Relaxed surfaces of RbBaNiIrO6 (R-3m)

Miller indices refer to the conventional cell with roughly a = 5.8 Å, c = 28.2 Å. A slab's termination, or an adsorbate's site, needn't be the most stable one. Unless it was free, the lattice is the bulk crystal's, which may come from another functional.

A (10-11) slab (6 Ba, 6 Ir, 6 Ni, 36 O and 6 Rb atoms, net moment 22.2 μB), relaxed in r2SCAN with the first 22 atoms held:
60
Lattice="5.8123 0 0 -2.9062 9.5265 0 0 0 30.1088" pbc="T T F"
Rb 2.906 4.553 12.249
Ni 2.906 0.887 12.905
Rb 0 6.747 13.561
O 2.906 7.063 13.755
O -1.516 9.509 13.956
O 1.516 9.509 13.956
Ba 0 2.516 14.318
O 2.906 2.254 14.439
O 1.667 4.745 14.897
O 4.145 4.745 14.897
Ir 2.906 8.627 14.929
Ni 2.906 6.093 15.382
Ir 2.906 3.56 15.836
O -1.667 7.441 15.868
O 1.667 7.441 15.868
O 0 0.406 16.326
Ba 2.906 0.144 16.447
O 1.516 2.678 16.809
O 4.296 2.678 16.809
O 2.906 5.123 17.009
Rb 0 5.439 17.204
Ni 0 1.773 17.86
Rb 2.906 5.813 8.556
Ni 2.906 9.32 8.57
O 0 6.166 8.741
O -1.267 8.741 8.735
O 1.267 8.741 8.735
O 0 1.393 9.484
Ba 2.906 1.617 9.54
Ir 0 7.736 9.832
O 1.252 3.862 9.911
O 4.56 3.862 9.911
Ni 0 5.23 10.382
O -1.251 6.573 10.831
O 1.251 6.573 10.831
Ir 0 2.724 10.873
O 0 9.075 11.24
Ba 2.906 8.712 11.629
O 1.392 1.812 11.847
O 4.42 1.812 11.847
O 0 4.271 12.043
Rb 2.906 7.621 18.527
O 0 7.906 18.708
O 1.503 0.835 18.877
O 4.309 0.835 18.877
Ba 2.906 3.377 19.3
O 0 3.116 19.447
O -1.225 5.652 19.884
O 1.225 5.652 19.884
Ir 0 9.49 19.873
Ni 0 6.986 20.366
O -1.253 8.342 20.837
O 1.253 8.342 20.837
Ir 0 4.451 20.881
Ba 0 1.07 21.209
O 2.906 1.265 21.183
O 1.393 3.646 21.691
O 4.419 3.646 21.691
O 0 6.053 21.983
Rb 2.906 6.227 22.226

A (10-14) slab (6 Ba, 6 Ir, 6 Ni, 36 O and 6 Rb atoms, net moment 20 μB), relaxed in r2SCAN:
60
Lattice="5.8123 0 0 0 11.5318 0 0 0 29.5979" pbc="T T F"
O 1.454 5.396 8.203
O 4.359 5.396 8.203
Rb 0 2.76 8.635
O 2.906 3.107 8.8
Ir 2.906 5.034 9.15
O 2.906 6.822 10.016
Ba 0 6.388 10.303
Ni 2.906 2.845 10.646
O 1.701 4.261 10.581
O 4.111 4.261 10.581
O 1.661 1.38 10.765
O 4.151 1.38 10.765
Ni 2.906 8.404 11.111
Ba 0 10.747 11.446
O 2.906 10.432 11.468
O 1.25 8.319 11.858
O 4.563 8.319 11.858
Ir 2.906 0.715 12.106
O 2.906 2.615 12.538
Rb 0 3.016 12.616
Rb 2.906 5.497 12.945
O 0 5.977 12.903
Ir 0 7.885 13.321
O 1.525 0.343 13.413
O 4.288 0.343 13.413
O 0 9.661 14.02
Ba 2.906 9.473 14.338
O 1.244 7.199 14.676
O 4.568 7.199 14.676
Ni 0 0 14.799
Ni 0 5.766 14.799
O 1.244 4.333 14.922
O 4.568 4.333 14.922
Ba 2.906 2.059 15.26
O 0 1.871 15.578
O 1.525 11.189 16.185
O 4.288 11.189 16.185
Ir 0 3.647 16.277
O 0 5.555 16.695
Rb 2.906 6.035 16.653
Rb 0 8.516 16.982
O 2.906 8.916 17.059
Ir 2.906 10.817 17.492
O 1.25 3.213 17.74
O 4.563 3.213 17.74
O 2.906 1.1 18.13
Ba 0 0.785 18.152
Ni 2.906 3.128 18.486
O 1.661 10.151 18.833
O 4.151 10.151 18.833
O 1.701 7.27 19.017
O 4.111 7.27 19.017
Ni 2.906 8.687 18.951
Ba 0 5.143 19.295
O 2.906 4.71 19.582
Ir 2.906 6.498 20.447
O 2.906 8.424 20.798
Rb 0 8.772 20.963
O 1.454 6.135 21.395
O 4.359 6.135 21.395

A (11-20) slab (8 Ba, 8 Ir, 8 Ni, 48 O and 8 Rb atoms, net moment 32 μB), relaxed in r2SCAN:
80
Lattice="10.0672 0 0 3.3557 9.3776 0 0 0 27.399" pbc="T T F"
O 1.04 0.99 8.06
O 2.447 3.498 8.119
O 10.976 5.88 8.119
O 12.383 8.388 8.06
O 3.503 1.098 9.322
Ir 1.835 2.117 9.267
O 10.381 3.364 9.342
Rb 4.937 3.758 9.29
Rb 8.486 5.62 9.29
O 3.042 6.013 9.342
Ir 11.588 7.261 9.267
O 9.92 8.28 9.322
Ba 8.65 1.265 9.431
Ni 1.678 4.689 9.351
Ba 4.773 8.113 9.431
Ni 5.034 0 9.67
O 2.484 3.48 10.59
O 10.939 5.898 10.59
O 1.016 1.019 10.737
O 12.407 8.359 10.737
O 6.059 1.075 10.818
O 7.364 8.302 10.818
O 7.453 3.462 10.933
O 5.97 5.916 10.933
Ba 3.32 1.415 12.236
Ir 6.781 2.136 12.227
O 5.308 3.424 12.185
Rb 10.117 3.715 12.237
Ni 6.711 4.689 12.182
Rb 3.306 5.663 12.237
O 8.115 5.953 12.185
Ir 6.642 7.242 12.227
Ba 10.103 7.963 12.236
Ni 0 0 12.282
O 8.422 1.164 12.269
O 5.001 8.214 12.269
O 7.448 3.49 13.444
O 5.975 5.887 13.444
O 5.98 1.069 13.591
O 7.443 8.308 13.591
O 0.946 1.069 13.808
O 12.477 8.308 13.808
O 2.414 3.49 13.955
O 11.009 5.887 13.955
Ni 5.034 0 15.117
O 3.388 1.164 15.13
O 10.035 8.214 15.13
Ba 8.353 1.415 15.163
Ir 1.747 2.136 15.172
O 10.341 3.424 15.214
Rb 5.084 3.715 15.162
Ni 1.678 4.689 15.217
Rb 8.339 5.663 15.162
O 3.082 5.953 15.214
Ir 11.676 7.242 15.172
Ba 5.07 7.963 15.163
O 2.42 3.462 16.466
O 11.003 5.916 16.466
O 1.025 1.075 16.581
O 12.398 8.302 16.581
O 6.05 1.019 16.662
O 7.373 8.359 16.662
O 7.518 3.48 16.809
O 5.905 5.898 16.809
Ni 0 0 17.729
Ba 3.616 1.265 17.968
Ni 6.711 4.689 18.048
Ba 9.807 8.113 17.968
O 8.537 1.098 18.077
Ir 6.868 2.117 18.132
O 5.348 3.364 18.057
Rb 9.971 3.758 18.109
Rb 3.452 5.62 18.109
O 8.075 6.013 18.057
Ir 6.555 7.261 18.132
O 4.886 8.28 18.077
O 6.074 0.99 19.339
O 7.481 3.498 19.28
O 5.942 5.88 19.28
O 7.349 8.388 19.339

A (10-10) slab (14 Ba, 14 Ir, 14 Ni, 84 O and 14 Rb atoms, net moment 52.5 μB), relaxed in r2SCAN with the first 56 atoms held:
140
Lattice="5.8123 0 0 0 28.1327 0 0 0 29.323" pbc="T T F"
O 1.667 12.825 12.268
O 4.145 12.825 12.268
O 0 3.448 12.736
O 0 8.302 12.911
Ni 2.906 0 12.984
Rb 2.906 3.724 12.984
Ba 2.906 8.023 12.984
Ir 2.906 11.493 12.984
Ni 2.906 14.066 12.984
Ir 2.906 16.64 12.984
Ba 2.906 20.11 12.984
Rb 2.906 24.408 12.984
O 0 19.831 13.056
O 0 24.685 13.231
O 1.667 15.307 13.699
O 4.145 15.307 13.699
O 1.516 10.453 13.786
O 4.296 10.453 13.786
O 1.239 22.203 13.946
O 4.573 22.203 13.946
O 1.39 27.057 13.859
O 4.422 27.057 13.859
O 2.906 12.825 14.414
O 2.906 17.68 14.589
O 2.906 1.076 14.734
Ba 0 1.355 14.661
Rb 0 5.653 14.661
Ni 0 9.378 14.661
Rb 0 13.102 14.661
Ba 0 17.4 14.661
Ir 0 20.87 14.661
Ni 0 23.444 14.661
Ir 0 26.018 14.661
O 2.906 5.93 14.909
O 1.239 24.685 15.377
O 4.573 24.685 15.377
O 1.516 8.302 15.537
O 4.296 8.302 15.537
O 1.39 19.831 15.464
O 4.422 19.831 15.464
O 1.667 3.448 15.624
O 4.145 3.448 15.624
O 0 22.203 16.092
Ir 2.906 2.115 16.339
Ni 2.906 4.689 16.339
Ir 2.906 7.262 16.339
Ba 2.906 10.733 16.339
Rb 2.906 15.031 16.339
Ni 2.906 18.755 16.339
Rb 2.906 22.48 16.339
Ba 2.906 26.778 16.339
O 0 27.057 16.267
O 0 10.453 16.412
O 0 15.307 16.587
O 1.667 5.93 17.055
O 4.145 5.93 17.055
Rb 0 24.473 7.921
O 2.906 19.684 8.012
Ba 0 20.157 8.191
O 2.906 24.493 8.189
O 1.654 22.016 8.871
O 4.158 22.016 8.871
O 1.517 26.829 8.909
O 4.295 26.829 8.909
Rb 2.906 5.734 9.601
Ir 2.906 20.654 9.586
Ni 2.906 23.265 9.594
Ir 2.906 25.875 9.572
O 0 1.054 9.766
Ba 2.906 1.161 9.795
O 0 5.884 9.868
O 1.683 24.495 10.314
O 4.129 24.495 10.314
O 1.425 19.661 10.351
O 4.387 19.661 10.351
O 1.252 3.41 10.566
O 4.56 3.41 10.566
O 1.388 8.204 10.604
O 4.425 8.204 10.604
O 2.906 22.006 11.03
O 2.906 26.949 11.209
Ir 0 2.104 11.291
Ni 0 4.658 11.281
Ir 0 7.246 11.254
Rb 0 15.061 11.323
Rb 0 22.445 11.309
Ba 0 26.777 11.277
O 2.906 10.485 11.438
Ba 0 10.612 11.474
Ni 0 18.803 11.462
O 2.906 15.303 11.58
O 1.228 5.882 12.003
O 4.584 5.882 12.003
O 1.406 1.049 12.097
O 4.406 1.049 12.097
O 1.468 17.671 12.266
O 4.344 17.671 12.266
O 1.471 1.086 17.078
O 4.341 1.086 17.078
O 1.391 17.702 17.267
O 4.421 17.702 17.267
O 1.25 12.814 17.352
O 4.563 12.814 17.352
O 2.906 3.464 17.743
Ba 0 8.053 17.836
Ba 0 20.234 17.892
Ni 0 28.082 17.856
Rb 0 3.653 17.988
O 2.906 8.286 17.967
Ni 0 14.048 18.043
Ir 0 16.605 18.037
Rb 0 24.419 18.002
Ir 0 11.476 18.083
O 2.906 19.884 18.198
O 2.906 24.801 18.3
O 1.252 15.311 18.762
O 4.561 15.311 18.762
O 1.261 10.275 18.988
O 4.552 10.275 18.988
O 1.659 22.295 19.049
O 4.153 22.295 19.049
O 1.431 27.163 18.953
O 4.381 27.163 18.953
Ni 2.906 9.704 19.168
O 0 12.803 19.468
Ba 2.906 17.523 19.531
Rb 2.906 13.172 19.725
O 0 17.635 19.681
Ni 2.906 23.559 19.738
Ir 2.906 26.173 19.727
Ir 2.906 20.973 19.812
O 1.651 24.813 20.455
O 4.161 24.813 20.455
O 1.624 19.784 20.692
O 4.189 19.784 20.692
Ni 0 19.123 20.76
Ba 0 26.71 21.101
O 2.906 22.315 21.175
O 2.906 27.146 21.301
Rb 0 22.568 21.404

A (10-11) slab (12 Ba, 12 Ir, 12 Ni, 72 O and 12 Rb atoms, net moment 45.7 μB), relaxed in r2SCAN:
120
Lattice="5.8123 0 0 0 19.053 0 0 0 30.7648" pbc="T T F"
Rb 2.906 6.047 8.533
Rb 0 15.292 8.53
Ni 0 18.854 8.543
O 2.906 15.669 8.712
O 1.624 18.222 8.717
O 4.189 18.222 8.717
O 0 6.148 8.797
O 1.381 8.582 9.101
O 4.431 8.582 9.101
O 0 1.404 9.425
Ba 2.906 1.638 9.513
O 2.906 10.941 9.593
Ba 0 11.069 9.573
Ir 2.906 17.244 9.798
O 1.254 3.846 9.908
O 4.558 3.846 9.908
Ir 0 7.74 9.925
O 1.654 13.389 9.919
O 4.158 13.389 9.919
Ni 0 5.206 10.394
Ni 2.906 14.747 10.366
O 1.652 16.113 10.798
O 4.16 16.113 10.798
Ir 0 2.705 10.854
O 1.236 6.514 10.894
O 4.577 6.514 10.894
Ir 2.906 12.243 10.898
O 2.906 18.595 11.198
O 0 9.058 11.373
Ba 2.906 8.814 11.478
Ba 0 18.239 11.615
O 1.391 1.777 11.815
O 4.421 1.777 11.815
O 1.504 11.379 11.903
O 4.308 11.379 11.903
O 2.906 13.857 12.034
O 0 4.222 12.051
Rb 2.906 4.581 12.242
Rb 0 14.096 12.232
Ni 2.906 0.88 12.878
Ni 0 10.411 12.941
Rb 0 6.758 13.539
Rb 2.906 16.268 13.518
O 2.906 7.074 13.762
O 0 16.572 13.752
O 1.391 19.011 13.922
O 4.422 19.011 13.922
O 1.516 9.518 13.978
O 4.296 9.518 13.978
Ba 0 2.533 14.294
Ba 2.906 12.046 14.309
O 2.906 2.248 14.418
O 0 11.774 14.472
O 1.667 4.747 14.889
O 4.145 4.747 14.889
Ir 2.906 8.631 14.943
O 1.239 14.271 14.902
O 4.573 14.271 14.902
Ir 0 18.15 14.925
Ni 2.906 6.093 15.382
Ni 0 15.62 15.382
Ir 2.906 3.555 15.822
Ir 0 13.089 15.84
O 1.667 7.44 15.875
O 4.145 7.44 15.875
O 1.239 16.968 15.863
O 4.573 16.968 15.863
O 0 0.413 16.293
O 2.906 9.938 16.346
Ba 2.906 0.14 16.456
Ba 0 9.653 16.471
O 1.516 2.668 16.787
O 4.296 2.668 16.787
O 1.391 12.228 16.843
O 4.422 12.228 16.843
O 2.906 5.112 17.002
O 0 14.667 17.013
Rb 0 5.428 17.226
Rb 2.906 14.971 17.247
Ni 0 1.775 17.824
Ni 2.906 11.307 17.887
Rb 2.906 7.605 18.523
Rb 0 17.144 18.533
O 0 7.964 18.714
O 2.906 17.382 18.731
O 1.504 0.807 18.862
O 4.308 0.807 18.862
O 1.391 10.409 18.95
O 4.421 10.409 18.95
Ba 0 13 19.15
Ba 2.906 3.372 19.287
O 0 3.128 19.392
O 2.906 12.644 19.567
O 1.236 5.672 19.871
O 4.577 5.672 19.871
Ir 0 9.481 19.911
Ir 2.906 18.996 19.866
O 1.652 15.126 19.967
O 4.16 15.126 19.967
Ni 0 6.98 20.371
Ni 2.906 16.492 20.399
Ir 0 4.446 20.84
O 1.654 17.85 20.846
O 4.158 17.85 20.846
O 1.254 8.34 20.857
O 4.558 8.34 20.857
Ir 2.906 13.995 20.967
Ba 0 1.117 21.192
O 2.906 1.246 21.171
Ba 2.906 10.548 21.252
O 0 10.783 21.34
O 1.381 3.604 21.664
O 4.431 3.604 21.664
O 0 6.038 21.968
O 1.624 13.017 22.048
O 4.189 13.017 22.048
O 2.906 15.57 22.053
Rb 2.906 6.14 22.232
Ni 0 12.385 22.221
Rb 0 15.947 22.235
